Relaxed structures: V3Ti on amorphous HfO2

The learned potential PET-MAD made the oxide and the electrode by melting and quenching. DFT then relaxed the atoms toward forces of 0.1 eV/Å.

A periodic stack of oxide and electrode (Hf42O84Ti21V61), relaxed in r2SCAN:
208
Lattice="10.5 0 0 0 10.5 0 0 0 25.4806" pbc="T T T"
O 8.938 3.013 0.168
Hf 3.801 5.685 0.229
Hf 5.562 0.128 0.281
O 1.289 2.168 0.798
O 6.836 9.093 0.89
Hf 6.813 6.947 0.966
O 0.042 7.78 1.057
O 8.998 0.593 1.404
O 2.829 6.994 1.375
O 0.643 4.692 1.518
O 5.384 5.686 1.641
O 3.408 4.195 1.712
Hf 10.371 9.626 1.921
O 1.812 9.781 1.894
O 6.213 1.103 2.035
O 8.44 6.354 2.153
O 4.539 9.737 2.156
Hf 10.452 6.303 2.426
Hf 1.822 3.225 2.539
Hf 2.976 8.444 2.838
O 6.441 7.635 2.886
Hf 8.84 1.804 3.03
Hf 6.595 9.592 3.006
Hf 4.605 1.388 3.244
O 8.944 8.697 3.221
Hf 4.402 5.051 3.346
O 2.6 1.545 3.392
O 10.489 2.96 3.421
O 1.124 7.485 3.643
O 10.34 0.329 3.727
O 5.195 3.197 3.86
O 4.015 6.955 4.008
O 7.779 0.513 4.081
O 7.994 3.255 4.119
O 2.564 4.348 4.137
Hf 7.961 6.937 4.137
O 9.624 5.652 4.207
O 5.205 0.046 4.482
O 6.384 5.688 4.554
O 2.449 9.344 4.733
O 7.108 8.756 5.029
Hf 9.073 9.719 5.111
Hf 1.539 0.72 5.177
Hf 9.832 3.848 5.179
Hf 6.484 3.739 5.532
O 9.471 7.736 5.809
Hf 1.217 7.896 5.751
O 10.412 2.005 5.902
Hf 4.98 6.874 5.889
O 2.879 1.981 6.046
O 4.592 4.793 5.96
O 0.336 9.813 6.125
Hf 2.761 3.945 6.327
O 0.828 4.716 6.282
Hf 6.231 10.473 6.291
O 5.949 2.002 6.39
O 2.961 7.055 6.54
O 8.337 3.705 6.555
O 8.239 0.29 6.691
O 5.254 8.665 6.923
Ti 3.307 8.885 7.571
Ti 9.339 1.956 7.712
Ti 9.015 7.505 7.784
V 2.926 1.183 7.88
V 0.986 10.122 7.962
Ti 7.892 4.813 8.086
V 5.203 5.013 8.081
V 5.367 2.337 8.245
Ti 0.517 4.845 8.223
V 6.345 7.503 8.321
V 3.088 6.133 8.449
V 8.165 9.896 8.443
Ti 5.223 9.994 8.969
V 2.901 3.756 9.202
V 1.047 2.06 9.501
Ti 1.286 7.388 9.635
V 10.108 9.122 9.655
V 9.285 3.399 9.922
V 2.713 9.77 9.891
V 6.975 0.825 9.97
V 6.809 3.359 10.009
V 4.454 7.467 9.983
V 3.801 1.478 10.142
V 6.89 5.919 10.292
V 9.326 6.406 10.256
V 7.351 8.542 10.379
V 9.337 0.637 10.564
V 4.758 4.492 10.602
V 0.826 4.676 10.692
V 1.19 0.252 11.435
V 2.886 5.742 11.478
V 5.164 9.597 11.589
V 2.669 3.04 11.944
V 2.72 8.369 11.876
Ti 5.436 2.029 11.957
V 0.088 2.484 11.956
V 9.864 8.596 11.965
V 8.011 1.944 12.29
Ti 8.993 4.632 12.268
V 5.095 6.997 12.343
V 6.671 4.56 12.478
V 7.597 9.92 12.547
V 0.421 6.756 12.605
V 3.213 0.422 12.691
Ti 7.72 7.182 12.742
V 9.862 0.342 13.252
V 0.874 4.534 13.321
V 4.689 4.579 13.28
V 2.748 6.843 13.774
V 5.598 0.316 13.978
Ti 1.387 9.263 14.041
V 1.511 1.892 14.129
V 4.147 8.91 14.056
V 4.151 2.245 14.316
V 9.373 2.802 14.291
V 6.834 2.893 14.437
Ti 2.826 4.423 14.657
Ti 9.297 8.392 14.694
V 6.878 5.78 14.928
V 7.805 0.63 14.993
V 9.145 5.255 15.01
V 4.75 6.598 15.094
Ti 6.629 8.582 15.229
V 2.978 0.204 15.563
V 10.294 0.716 15.576
Ti 0.913 6.539 15.647
V 0.646 3.733 15.986
Ti 5.152 4.119 16.069
V 2.966 8.112 16.438
V 2.941 2.496 16.51
Ti 5.495 1.187 16.567
V 0.644 9.351 16.655
Ti 8.032 2.802 16.768
V 8.569 9.863 16.956
Ti 8.543 7.036 17.214
V 3.148 5.407 17.253
V 5.052 9.23 17.261
V 0.802 1.701 17.436
V 10.161 5.098 17.44
V 5.18 6.594 17.467
O 6.489 2.301 18.126
Ti 2.747 10.385 18.106
Ti 0.789 7.455 18.176
Hf 4.54 2.989 18.757
O 8.435 10.367 18.807
O 7.944 7.028 19.13
O 5.81 9.108 19.097
O 3.247 4.742 19.183
O 0.583 5.371 19.186
Hf 6.595 0.456 19.345
Hf 10.394 10.387 19.345
Hf 1.543 3.519 19.365
O 5.331 6.552 19.37
O 0.186 1.94 19.525
O 2.019 10.124 20.037
O 3.158 2.275 20.133
O 10.419 8.276 20.125
Hf 9.453 6.106 20.164
O 5.612 4.051 20.278
Hf 6.579 7.803 20.435
O 8.928 4.152 20.732
O 7.58 1.637 20.826
Hf 4.286 5.594 20.788
O 5.3 0.587 21.069
Hf 1.777 8.282 21.102
O 2.508 6.446 21.23
Hf 3.369 0.631 21.257
Hf 7.124 3.486 21.349
O 7.371 9.531 21.312
O 10.036 0.312 21.485
O 1.191 3.547 21.47
O 8.241 7.103 21.727
Hf 10.056 2.385 21.824
O 0.087 6.247 21.921
O 5.237 7.127 21.932
O 3.423 9.129 21.897
Hf 9.252 8.977 22.248
O 3.67 4.401 22.375
Hf 6.792 0.638 22.641
Hf 1.642 5.169 22.746
O 0.829 8.773 22.743
O 5.801 2.551 22.853
O 7.354 4.744 22.896
O 2.867 1.347 23.075
O 8.328 2.262 23.08
O 10.115 4.109 23.294
Hf 9.031 5.965 23.412
Hf 4.281 8.19 23.523
O 8.369 10.18 23.587
Hf 4.019 2.982 23.774
O 5.469 9.877 23.795
O 0.335 1.778 23.918
O 2.76 6.751 23.963
O 9.407 7.856 23.986
O 2.372 4.076 24.531
Hf 7.17 3.62 24.557
O 0.445 5.9 24.552
Hf 0.961 7.948 24.69
O 2.726 9.259 24.651
Hf 1.997 0.663 24.92
Hf 9.126 1.019 24.873
O 6.91 1.381 24.916
O 5.217 4.064 24.979
O 5.208 7.111 25.008
Hf 0.352 3.731 25.187
O 7.828 5.562 25.154
O 0.203 10.057 25.282
O 3.909 1.356 25.437

A periodic stack of oxide and electrode (Hf42O84Ti21V61), relaxed in r2SCAN:
208
Lattice="10.5 0 0 0 10.5 0 0 0 25.0208" pbc="T T T"
O 6.414 8.558 0.04
O 0.316 0.499 0.21
O 9.139 7.613 0.195
Hf 6.539 0.053 0.344
Hf 5.149 3.01 0.319
O 4.588 0.898 0.403
O 6.911 2.094 0.5
Hf 2.281 6.91 0.778
O 3.507 8.531 0.762
O 0.805 5.381 0.863
O 9.298 2.94 1.624
O 6.753 6.541 1.613
Hf 5.191 7.844 1.643
O 8.152 10.442 1.576
O 3.843 6.055 1.738
O 2.26 0.261 1.798
O 3.745 2.862 1.785
O 5.936 4.087 2.039
Hf 10.169 0.972 2.095
O 1.224 7.88 2.126
Hf 9.644 7.719 2.232
O 5.606 9.78 2.168
Hf 3.994 0.849 2.545
Hf 0.041 4.301 2.495
O 9.096 5.777 2.498
Hf 7.463 2.704 2.578
Hf 3.957 4.435 3.03
O 0.787 2.349 3.064
O 10.359 9.735 3.073
O 6.019 1.436 3.258
O 1.989 4.732 3.357
O 8.102 8.243 3.447
Hf 6.912 5.817 3.529
O 8.614 1.308 3.611
Hf 7.311 10.235 3.565
O 5.404 7.44 3.66
Hf 1.502 8.971 4.014
O 3.389 9.9 4.008
O 7.81 4.005 4.059
O 3.46 2.096 4.243
O 0.057 7.265 4.154
O 5.244 4.918 4.485
O 10.484 4.328 4.64
O 2.619 7.38 4.757
Hf 1.65 2.859 4.907
O 7.812 6.329 5.213
O 5.768 9.881 5.157
Hf 1.31 5.907 5.305
Hf 4.484 8.194 5.359
O 8.284 9.893 5.39
Hf 9.045 7.945 5.473
Hf 4.267 0.767 5.723
O 0.988 1.171 5.726
O 2.833 4.417 5.737
O 0.383 9.131 5.82
Hf 8.788 4.597 5.916
Hf 9.659 0.543 6.445
O 10.009 6.276 6.407
O 5.143 2.481 6.474
O 8.841 2.532 6.51
O 3.202 9.521 6.462
Hf 4.875 4.598 6.64
O 4.581 6.691 6.758
V 6.893 9.58 6.838
O 6.966 4.411 6.934
Ti 6.922 2.329 7.336
V 1.712 1.466 7.589
V 2.213 4.109 7.64
Ti 1.366 9.015 7.642
V 0.366 5.745 8.062
Ti 9.996 3.036 8.17
V 2.976 6.446 8.243
Ti 5.739 7.616 8.198
V 3.964 9.824 8.239
V 4.114 1.933 8.261
V 6.211 10.443 8.705
Ti 8.648 8.41 8.761
V 0.115 0.627 9.031
Ti 7.261 4.798 8.979
V 8.337 0.557 9.34
Ti 4.276 4.15 9.569
V 6.555 2.498 9.785
V 1.464 3.02 9.78
V 0.541 7.502 9.843
V 2.884 8.077 9.957
Ti 2.397 0.14 10.093
V 9.915 5.297 10.168
V 2.166 5.512 10.338
V 4.997 6.425 10.401
V 7.494 6.804 10.505
V 5.103 0.703 10.573
Ti 9.3 2.634 10.755
V 10.332 9.567 10.843
V 4.853 8.834 11.076
V 7.326 9.289 11.052
V 3.188 2.439 11.217
V 6.175 4.547 11.516
V 9.171 7.862 11.888
V 8.643 5.027 12.096
V 7.197 2.221 12.185
V 1.86 8.703 12.233
Ti 0.778 1.039 12.377
Ti 0.858 3.866 12.367
V 3.406 0.044 12.636
V 8.634 0.232 12.592
Ti 3.687 4.716 12.596
V 3.806 7.143 12.612
V 5.074 2.25 12.692
Ti 0.854 6.451 12.738
V 6.367 7.025 12.86
V 5.992 10.311 13.061
V 9.117 2.648 13.455
V 2.717 2.415 13.716
Ti 10.41 8.958 13.96
Ti 6.966 4.485 14.053
V 8.701 6.765 14.091
V 7.562 9.059 14.189
V 4.559 8.753 14.36
V 9.919 4.664 14.573
V 1.843 0.107 14.832
V 6.846 1.583 14.778
V 2.371 7.888 14.823
V 4.376 0.803 14.867
V 0.577 2.488 14.923
V 9.431 0.441 14.992
V 4.588 3.403 14.988
V 2.143 4.776 14.993
V 4.389 5.965 15.099
V 6.469 7.083 15.435
V 0.339 6.646 15.572
V 6.124 9.953 16.247
Ti 8.776 2.666 16.251
V 2.581 2.19 16.412
V 6.526 3.983 16.363
V 8.507 5.561 16.391
Ti 8.575 8.69 16.609
V 0.734 8.923 16.555
V 4.377 7.616 16.9
Ti 3.423 9.809 16.93
V 0.392 0.891 17.046
V 5.011 1.793 17.003
V 2.093 6.602 17.101
Ti 3.615 4.371 17.324
Ti 0.651 4.286 17.379
Ti 5.923 5.902 17.819
V 9.941 7.051 17.838
O 9.22 1.829 18.02
O 7.366 9.654 17.981
O 1.443 2.418 18.228
Hf 7.294 1.214 18.563
O 2.186 5.185 18.623
O 5.135 1.946 18.896
Hf 8.236 4.48 18.889
O 4.804 7.366 18.913
O 3.708 9.879 19.039
Hf 2.998 1.212 19.12
O 4.792 4.646 19.08
Hf 5.606 9.216 19.125
O 7.184 6.146 19.316
O 1.075 0.287 19.404
O 10.257 4.028 19.452
Hf 10.455 1.991 19.719
O 9.646 7.267 19.784
O 7.381 2.936 19.908
Hf 3.581 6.1 19.908
Hf 10.258 9.322 20.069
O 6.468 0.269 20.262
O 9.089 0.57 20.288
Hf 5.274 3.176 20.515
Hf 0.266 5.673 20.62
O 1.834 6.993 20.607
O 3.561 2.013 20.933
Hf 7.79 7.086 20.976
O 6.12 8.27 21.036
O 8.753 5.189 21.258
O 3.639 4.44 21.36
O 8.718 8.868 21.405
O 0.789 1.966 21.556
O 6.13 5.01 21.656
Hf 7.576 0.722 21.909
O 4.046 6.998 21.876
O 0.723 9.216 21.864
O 1.151 4.525 22.016
O 6.291 2.401 22.202
Hf 2.431 2.9 22.392
Hf 2.153 7.815 22.507
O 8.823 2.332 22.556
Hf 7.666 3.969 22.607
O 0.041 6.774 22.57
Hf 4.594 5.281 23.016
O 7.653 7.381 23.032
Hf 5.434 8.462 22.979
O 3.554 9.172 23.21
O 6.337 10.312 23.245
Hf 9.629 8.516 23.331
Hf 0.017 1.414 23.429
O 9.009 10.445 23.382
O 2.159 1.12 23.501
O 2.387 6.169 23.849
O 3.801 3.573 23.865
Hf 0.361 5.107 23.888
O 0.671 3.182 24.067
O 8.814 5.001 24.051
O 6.297 4.504 24.197
O 5.265 6.768 24.188
O 1.19 8.517 24.338
Hf 7.386 6.391 24.764
Hf 2.37 10.194 24.895

A periodic stack of oxide and electrode (Hf42O84Ti21V61), relaxed in r2SCAN:
208
Lattice="10.5 0 0 0 10.5 0 0 0 24.8823" pbc="T T T"
Hf 3.476 10.11 0.15
O 5.776 0.343 0.215
O 1.548 0.437 0.439
Hf 0.977 4.297 0.443
Hf 6.491 8.968 0.575
O 9.945 5.956 0.773
O 7.199 5.068 1.105
O 7.671 2.037 1.215
O 10.073 3.109 1.31
O 4.607 2.565 1.411
O 1.867 5.961 1.392
O 2.679 8.566 1.363
Hf 10.304 0.907 1.474
O 7.68 7.537 1.49
O 4.372 5.999 1.616
Hf 0.611 7.577 1.629
O 10.093 9.329 1.584
O 3.951 0.246 2.143
O 2.293 3.758 2.143
O 5.242 8.458 2.112
O 7.307 10.068 2.144
Hf 8.258 3.763 2.284
Hf 6.03 1.168 2.377
Hf 6.115 6.544 2.513
O 1.286 1.094 2.803
Hf 3.052 2.099 2.964
Hf 2.946 5.543 3.167
Hf 3.588 8.875 3.234
Hf 8.642 8.947 3.172
O 9.914 7.327 3.345
O 1.955 7.522 3.412
O 9.428 0.527 3.457
O 7.23 2.51 3.608
O 9.579 4.317 3.595
O 6.816 5.057 3.677
O 4.827 2.01 3.999
O 7.079 7.741 4.008
O 4.35 7.013 4.061
O 6.243 0.079 4.362
O 4.038 4.364 4.397
O 3.037 10.428 4.547
Hf 0.759 0.775 4.8
O 2.002 2.489 4.785
O 1.527 5.262 4.834
Hf 8.11 0.98 5.08
Hf 5.976 3.59 5.056
Hf 0.69 7.267 5.081
O 0.446 9.284 5.087
Hf 7.749 6.282 5.326
Hf 10.18 4.073 5.437
O 9.837 2.06 5.648
V 6.913 9.046 5.617
Hf 4.69 0.657 5.663
O 8.007 4.133 5.764
O 9.736 6.061 5.881
O 4.876 9.033 5.851
Hf 2.785 3.89 6.115
O 5.893 5.548 6.054
Hf 4.447 7.071 6.234
O 6.738 1.979 6.29
O 2.304 7.811 6.314
O 4.408 2.689 6.403
V 9.305 9.337 6.357
O 0.999 3.525 7.087
V 1.344 9.468 7.059
O 3.277 5.619 7.156
V 7.998 3.316 7.529
Ti 9.822 1.007 7.637
V 7.491 8.384 7.837
V 5.357 9.345 7.8
V 7.072 0.697 7.861
Ti 9.365 6.266 7.853
Ti 6.578 5.725 8.007
V 1.798 1.933 8.202
V 3.992 2.376 8.329
Ti 2.28 7.41 8.342
V 10.245 3.857 8.546
V 3.205 10.212 8.543
V 4.225 5.096 8.76
V 10.03 8.517 8.847
V 6.128 3.281 9.355
V 5.128 7.535 9.365
V 1.056 10.072 9.729
V 5.141 0.859 9.826
Ti 2.027 4.22 9.839
V 8.155 2.192 9.895
V 8.28 4.788 9.866
V 7.989 7.224 10
V 0.186 2.05 10.117
V 0.047 6.239 10.224
V 9.009 10.395 10.161
Ti 6.699 9.463 10.432
V 6.154 5.511 10.704
V 3.788 9.285 10.689
V 1.658 7.793 10.842
Ti 2.578 1.44 10.878
V 3.853 6.343 10.889
Ti 4.488 3.453 11.32
V 9.983 4.175 11.423
V 9.723 8.478 11.613
Ti 6.463 1.382 12.018
V 0.266 0.381 12.133
V 2.345 5.134 12.073
V 9.069 2.052 12.35
V 7.258 3.885 12.32
V 8.454 6.059 12.335
Ti 6.243 7.518 12.495
V 1.935 9.357 12.527
V 1.079 3.07 12.668
V 5.127 9.47 12.811
V 3.959 0.88 12.984
V 3.366 7.494 13.029
Ti 0.404 6.677 13.1
V 5.023 5.269 13.217
Ti 8.105 9.976 13.167
V 3.355 3.215 13.694
V 1.842 0.965 14.117
V 5.553 2.925 14.088
V 9.693 4.34 14.109
Ti 10.474 9.306 14.433
V 7.797 2.411 14.549
V 2.362 5.501 14.478
V 8.427 7.54 14.597
V 10.266 1.645 14.707
V 5.85 0.566 15.049
V 3.508 9.678 14.957
Ti 7.265 5.057 15.067
Ti 4.742 6.966 15.139
V 1.916 7.847 15.209
V 6.375 9.051 15.19
V 1.522 3.62 15.575
V 3.606 1.696 15.705
Ti 8.516 0.379 15.895
Ti 10.445 6.228 15.978
Ti 4.322 4.348 16.1
Ti 9.35 3.413 16.601
Ti 1.339 10.172 16.635
V 6.496 2.486 16.684
V 2.537 6.382 16.841
V 1.468 2.108 16.924
V 6.663 7.397 16.897
V 4.157 8.528 17.015
Ti 9.008 8.545 16.967
V 4.274 0.253 17.434
V 6.633 9.899 17.671
O 5.192 4.065 17.786
O 0.86 6.14 17.965
O 0.727 9.77 18.376
O 9.594 4.087 18.469
O 6.706 6.255 18.456
O 3.09 7.483 18.556
O 7.133 2.45 18.727
O 1.615 2.412 18.835
Hf 1.139 4.354 18.939
Hf 4.57 5.822 18.915
O 9.407 8.001 18.869
Hf 5.058 2.415 19.004
Hf 7.678 4.471 19.098
Hf 0.935 7.862 19.122
O 7.324 10.013 19.425
O 3.729 0.758 19.596
Hf 7.54 7.801 19.587
Hf 1.204 0.701 19.801
Hf 3.984 9.052 19.765
O 2.95 5.049 20.024
O 5.742 4.427 20.127
O 9.838 1.063 20.182
O 5.088 7.371 20.331
Hf 7.892 1.299 20.372
O 8.383 5.984 20.404
O 2.02 9.146 20.474
O 0.683 4.269 20.94
O 0.618 6.941 20.946
O 5.771 1.898 20.975
O 8.061 3.382 20.964
O 7.189 8.358 21.51
O 1.969 1.344 21.602
Hf 4.047 1.098 21.721
O 4.656 9.66 21.655
Hf 9.73 5.433 21.848
Hf 6.358 3.993 22.042
Hf 2.477 4.859 22.082
O 3.926 3.382 22.228
O 7.822 0.558 22.276
Hf 5.398 7.67 22.389
O 10.424 9.761 22.482
O 5.613 5.739 22.63
O 3.06 6.893 22.59
Hf 1.226 8.155 22.568
Hf 8.536 9.088 22.801
O 9.534 7.261 23.014
O 8.209 4.848 23.161
O 0.756 5.046 23.308
O 2.348 9.705 23.299
Hf 1.067 0.924 23.429
O 3.781 1.184 23.736
O 6.121 2.796 23.701
O 7.013 7.707 23.864
Hf 7.557 1.326 24.216
O 1.853 2.779 24.247
O 9.734 1.341 24.279
O 3.216 4.9 24.257
O 4.593 8.375 24.341
Hf 4.081 3.066 24.42
O 1.307 7.567 24.47
O 8.12 9.874 24.552
Hf 8.243 6.199 24.665
Hf 3.201 6.825 24.858

A periodic stack of oxide and electrode (Hf42O84Ti21V61), relaxed in r2SCAN:
208
Lattice="10.5 0 0 0 10.5 0 0 0 25.2735" pbc="T T T"
O 4.443 0.722 0.186
Hf 5.48 4.856 0.207
O 9.054 9.191 0.204
Hf 3.167 2.441 0.267
Hf 3.316 7.609 0.439
Hf 7.267 7.664 0.554
O 1.059 1.759 0.706
O 9.07 6.685 0.901
O 6.989 0.119 1.074
O 9.396 3.415 1.154
O 1.549 7.013 1.32
O 4.838 3.299 1.448
O 5.318 8.13 1.361
Hf 7.566 2.143 1.472
O 6.72 5.84 1.634
O 3.912 5.923 1.639
O 3.132 9.273 1.656
O 0.467 9.918 1.803
Hf 5.025 10.306 1.924
O 2.313 3.525 2.06
Hf 8.764 5.203 2.192
O 9.095 1.276 2.498
O 7.636 8.166 2.541
O 3.41 1.18 2.613
Hf 0.344 2.764 2.636
O 0.241 4.895 2.605
Hf 8.98 9.721 2.557
Hf 2.077 5.657 2.799
O 7.603 3.606 2.856
O 6.019 1.464 2.966
Hf 5.367 6.598 3.074
Hf 2.027 10.258 3.089
Hf 4.17 3.013 3.301
O 5.484 4.721 3.824
O 0.918 1.297 3.926
O 9.947 8.564 3.878
O 8.546 5.958 4.013
O 4.829 9.779 3.974
O 3.574 6.848 4.112
O 2.956 4.299 4.276
O 7.794 9.914 4.337
O 9.879 3.374 4.452
O 1.104 6.367 4.647
O 6.054 7.469 4.722
O 2.329 9.138 4.709
Hf 6.965 3.661 4.765
Hf 8.042 7.893 4.752
Hf 6.19 0.535 4.991
O 5.196 2.515 5.2
O 7.79 1.853 5.314
Hf 9.8 1.616 5.606
Hf 9.932 5.128 5.606
Hf 0.663 8.364 5.603
Hf 4.277 8.421 5.572
Hf 2.747 5.602 5.798
O 10.258 10.172 5.919
O 7.927 4.685 6.132
O 9.462 7.161 6.133
O 1.203 4.397 6.191
O 5.86 9.53 6.38
O 4.378 6.483 6.703
O 1.96 7.414 7.015
Ti 4.711 2.451 7.185
V 10.416 10.226 7.811
V 1.156 3.692 7.892
V 8.547 7.345 7.896
V 4.807 10.484 7.866
Ti 7.972 4.214 8.01
V 6.769 8.752 7.964
Ti 5.778 6.216 8.191
V 2.579 9.297 8.191
Ti 2.247 1.39 8.453
Ti 7.325 1.371 8.514
V 9.929 2.06 8.489
V 3.199 6.645 8.469
Ti 0.592 7.66 8.686
V 10.163 4.777 9.197
V 5.831 3.706 9.287
V 4.694 8.39 9.331
V 8.696 9.434 9.311
Ti 3.238 3.992 9.481
V 4.942 1.617 9.858
V 8.898 6.322 10.121
V 0.984 10.343 10.072
V 6.412 9.999 10.44
V 8.516 3.319 10.473
V 1.363 5.819 10.488
V 3.475 10.436 10.538
V 9.162 0.882 10.602
V 6.994 7.629 10.558
Ti 0.777 2.79 10.727
V 4.378 6.042 10.717
Ti 2.429 8.083 10.817
V 6.862 5.113 11.014
Ti 10.127 8.405 11.345
V 6.88 1.942 11.568
V 4.992 3.618 11.687
V 4.844 8.292 11.879
V 3.003 2.058 12.019
V 2.332 4.462 12.141
V 10.042 4.803 12.142
V 8.322 10.136 12.494
Ti 5.029 0.38 12.617
Ti 0.578 0.545 12.581
V 9.009 2.409 12.881
Ti 8.483 6.777 12.994
V 3.122 6.686 13.118
V 5.745 6.054 13.235
V 0.767 6.839 13.244
Ti 2.535 9.404 13.271
V 7.296 4.151 13.391
V 6.657 8.689 13.406
V 0.891 2.903 13.653
V 3.803 4.231 13.951
V 5.305 2.499 14.096
V 10.139 8.815 14.117
Ti 7.035 0.953 14.499
V 4.68 7.912 14.532
V 9.595 4.597 14.747
V 9.652 0.954 14.805
V 2.912 1.92 14.79
V 1.548 4.93 14.905
V 7.416 6.16 15.343
Ti 4.53 10.365 15.325
Ti 2.046 7.894 15.507
V 7.944 8.963 15.498
V 1.597 0.251 15.6
V 7.727 3.26 15.748
V 5.553 4.488 15.687
V 9.89 6.919 15.868
V 3.693 6.055 15.997
Ti 0.296 2.754 16.56
V 5.789 7.515 16.649
V 8.485 0.852 16.755
Ti 10.4 9.281 16.759
Ti 5.483 2.121 17.018
Ti 2.951 3.725 17.163
V 1.15 5.647 17.16
V 8.873 4.808 17.345
V 3.816 9.001 17.421
V 3.026 0.956 17.456
V 7.98 7.532 17.538
V 6.048 10.027 17.497
V 6.434 5.199 17.757
O 9.553 2.024 18.041
O 0.197 9.362 18.676
Hf 3.824 6.357 18.849
O 5.717 2.516 18.956
O 7.952 4.268 19.016
Hf 0.409 0.801 19.097
Hf 7.734 2.234 19.119
O 3.146 4.171 19.143
O 1.598 6.168 19.066
O 3.659 8.373 19.273
Hf 0.026 7.49 19.438
O 6.223 10.198 19.413
O 2.515 0.875 19.46
O 5.504 5.33 19.64
O 8.419 7.971 19.579
O 8.778 0.533 19.96
Hf 7.543 6.049 20.119
Hf 4.228 10.208 20.057
Hf 1.273 4.369 20.156
Hf 4.589 3.368 20.424
O 9.695 5.795 20.41
O 0.265 2.65 20.529
Hf 7.42 9.386 20.8
O 0.542 0.294 21.116
O 0.949 7.987 21.08
O 7.536 2.307 21.241
O 4.349 1.464 21.291
O 6.772 7.469 21.432
O 2.718 3.454 21.499
Hf 2.105 1.409 21.8
Hf 9.46 1.427 21.786
O 5.529 9.539 21.825
O 2.973 9.973 21.874
O 7.699 5.045 21.962
O 1.12 5.192 22.01
O 3.668 6.809 21.981
O 5.27 4.12 22.119
Hf 9.619 5.474 22.501
Hf 2.191 8.179 22.527
O 8.435 10.228 22.452
Hf 6.957 3.351 22.879
O 9.188 3.261 22.966
Hf 5.464 7.452 23.017
Hf 2.953 4.956 23.194
O 9.581 7.291 23.211
O 0.443 1.406 23.337
Hf 4.531 0.196 23.363
O 6.311 1.289 23.53
O 2.957 1.39 23.645
O 1.958 6.686 24.046
O 3.927 8.727 23.961
O 6.497 8.851 24.243
O 1.11 9.024 24.244
Hf 7.612 10.483 24.297
O 1.823 3.721 24.408
O 4.221 3.702 24.353
O 4.315 6.18 24.373
O 6.694 6.333 24.357
O 10.211 5.156 24.453
Hf 10.399 3.138 24.617
Hf 0.083 7.163 24.917
O 8.994 1.328 24.968
O 7 3.507 25.016
Hf 0.21 0.051 25.144
